Relaxed structures from a DFT study of these cases:
- Zr in place of one Si atom in the top plane of the Si-terminated CoSi2(111) surface
- Zr in place of one Si atom 1.5 Å below the Si-terminated CoSi2(111) surface
- Zr in place of one Si atom 4.5 Å below the Si-terminated CoSi2(111) surface
- Zr in place of one Si atom 6.1 Å below the Si-terminated CoSi2(111) surface

They can include metastable forms, forms that only their symmetry keeps from distorting, and reference structures, such as a clean host or a free molecule. Many lattices were held, and may come from another functional. Learned potentials proposed many of the starting structures, and made any amorphous part.

A slab (16 Co, 31 Si and 1 Zr atoms), relaxed in rev-vdW-DF2 with the first 12 atoms held:
48
Lattice="7.5604 0 0 -3.7802 6.5475 0 0 0 24.3" pbc="T T F"
Si 0 2.183 5.5
Si 3.78 2.183 5.5
Si -1.89 5.456 5.5
Si 1.89 5.456 5.5
Co 1.89 1.091 6.272
Co 5.67 1.091 6.272
Co 0 4.365 6.272
Co 3.78 4.365 6.272
Si 0 0 7.043
Si 3.78 0 7.043
Si -1.89 3.274 7.043
Si 1.89 3.274 7.043
Si 1.889 1.092 8.561
Si 5.671 1.092 8.561
Si 0 4.364 8.561
Si 3.78 4.365 8.569
Co 0 0.002 9.362
Co 3.78 0 9.374
Co -1.889 3.273 9.362
Co 1.889 3.273 9.362
Si 0 2.183 10.122
Si 3.78 2.188 10.128
Si -1.895 5.454 10.128
Si 1.894 5.454 10.128
Si 3.78 0 11.679
Si 1.895 3.277 11.67
Si 5.665 3.277 11.67
Si 3.78 6.542 11.67
Co 0 2.183 12.438
Co 3.78 2.187 12.446
Co -1.894 5.454 12.446
Co 1.894 5.454 12.446
Si 1.899 1.086 13.216
Si 5.661 1.086 13.216
Si 0 4.376 13.216
Si 3.78 4.365 13.241
Si 0 2.183 14.735
Si 3.78 2.165 14.759
Si -1.875 5.466 14.76
Si 1.874 5.466 14.76
Co 1.872 1.102 15.53
Co 5.687 1.102 15.531
Co 0 4.346 15.531
Co 3.78 4.366 15.533
Si 0 0.018 16.218
Si -1.875 3.266 16.218
Si 1.875 3.266 16.218
Zr 3.779 0.001 16.625

A slab (16 Co, 31 Si and 1 Zr atoms), relaxed in rev-vdW-DF2 with the first 12 atoms held:
48
Lattice="7.5604 0 0 -3.7802 6.5475 0 0 0 24.3" pbc="T T F"
Si 0 2.183 5.5
Si 3.78 2.183 5.5
Si -1.89 5.456 5.5
Si 1.89 5.456 5.5
Co 1.89 1.091 6.272
Co 5.67 1.091 6.272
Co 0 4.365 6.272
Co 3.78 4.365 6.272
Si 0 0 7.043
Si 3.78 0 7.043
Si -1.89 3.274 7.043
Si 1.89 3.274 7.043
Si 1.89 1.095 8.566
Si 5.67 1.091 8.559
Si 0.003 4.363 8.566
Si 3.777 4.363 8.566
Co -1.89 3.276 9.356
Co 1.89 3.274 9.361
Co -3.778 6.546 9.356
Co -0.002 6.546 9.356
Si -0.003 2.181 10.133
Si 3.783 2.181 10.133
Si 1.89 5.459 10.133
Si -1.89 5.456 10.158
Si -1.89 3.283 11.674
Si 1.89 3.274 11.672
Si -3.772 6.543 11.674
Si -0.008 6.543 11.674
Co 0.001 2.183 12.442
Co 3.78 2.183 12.442
Co 1.89 5.456 12.442
Co -1.89 5.456 12.483
Si 5.67 1.091 13.222
Si 1.89 1.113 13.251
Si 0.019 4.354 13.251
Si 3.761 4.354 13.251
Si -0.012 2.175 14.738
Si 3.792 2.175 14.738
Si 1.89 5.47 14.738
Zr -1.89 5.456 15.048
Co 5.67 1.091 15.55
Co 1.89 1.277 15.687
Co 0.161 4.272 15.687
Co 3.619 4.272 15.687
Si 3.904 0.071 16.335
Si 7.437 0.071 16.334
Si 5.67 3.131 16.335
Si 1.89 3.274 16.72

A slab (16 Co, 31 Si and 1 Zr atoms), relaxed in rev-vdW-DF2 with the first 12 atoms held:
48
Lattice="7.5604 0 0 -3.7802 6.5475 0 0 0 24.3" pbc="T T F"
Si 0 2.183 5.5
Si 3.78 2.183 5.5
Si -1.89 5.456 5.5
Si 1.89 5.456 5.5
Co 1.89 1.091 6.272
Co 5.67 1.091 6.272
Co 0 4.365 6.272
Co 3.78 4.365 6.272
Si 0 0 7.043
Si 3.78 0 7.043
Si -1.89 3.274 7.043
Si 1.89 3.274 7.043
Si 1.877 1.085 8.563
Si 5.681 1.085 8.563
Si -0.001 4.365 8.582
Si 3.779 4.379 8.563
Co 3.779 0.008 9.372
Co 7.559 0.001 9.367
Co 1.896 3.27 9.371
Co 5.663 3.271 9.371
Si -0.001 2.212 10.172
Si 3.78 2.183 10.179
Si -1.867 5.443 10.172
Si 1.864 5.442 10.172
Si 3.778 0.033 11.694
Si 1.917 3.258 11.694
Si 5.641 3.259 11.694
Zr 7.557 0.002 11.863
Co 3.779 2.183 12.519
Co -0.001 2.36 12.61
Co -1.741 5.37 12.61
Co 1.736 5.369 12.61
Si 1.959 1.133 13.434
Si 5.598 1.133 13.434
Si 3.779 4.285 13.434
Si -0.002 4.366 13.692
Si 3.779 2.183 14.917
Si -0.001 2.185 14.969
Si -1.89 5.456 14.969
Si 1.888 5.456 14.968
Co 1.897 1.097 15.718
Co 5.661 1.096 15.718
Co 3.779 4.356 15.718
Co -0.001 4.366 15.916
Si -0.001 0 16.445
Si 3.779 0.029 16.476
Si 1.913 3.26 16.477
Si 5.645 3.26 16.476

A slab (16 Co, 31 Si and 1 Zr atoms), relaxed in rev-vdW-DF2 with the first 12 atoms held:
48
Lattice="7.5604 0 0 -3.7802 6.5475 0 0 0 24.3" pbc="T T F"
Si 0 2.183 5.5
Si 3.78 2.183 5.5
Si -1.89 5.456 5.5
Si 1.89 5.456 5.5
Co 1.89 1.091 6.272
Co 5.67 1.091 6.272
Co 0 4.365 6.272
Co 3.78 4.365 6.272
Si 0 0 7.043
Si 3.78 0 7.043
Si -1.89 3.274 7.043
Si 1.89 3.274 7.043
Si 1.89 1.091 8.455
Si 5.67 1.166 8.554
Si -0.065 4.328 8.554
Si 3.845 4.327 8.554
Co 0.114 0.066 9.406
Co 3.666 0.066 9.406
Co 1.89 3.142 9.406
Co -1.89 3.274 9.456
Zr 1.89 5.456 10.153
Si -0.021 2.195 10.286
Si 3.801 2.195 10.286
Si -1.89 5.432 10.286
Si 0.021 0.012 11.84
Si 3.759 0.012 11.84
Si 1.89 3.249 11.84
Si -1.89 3.274 11.791
Co -0.018 2.193 12.617
Co 3.799 2.193 12.617
Co -1.89 5.435 12.617
Co 1.89 5.456 12.657
Si 1.89 1.091 13.364
Si 5.671 1.081 13.443
Si 0.009 4.37 13.443
Si 3.772 4.37 13.443
Si -0.012 2.19 14.939
Si 3.794 2.19 14.939
Si -1.89 5.441 14.939
Si 1.891 5.456 14.958
Co 1.891 1.091 15.649
Co 5.671 1.098 15.763
Co -0.006 4.362 15.763
Co 3.787 4.362 15.763
Si 0.014 0.008 16.41
Si 3.767 0.008 16.41
Si 1.891 3.258 16.41
Si -1.889 3.274 16.465
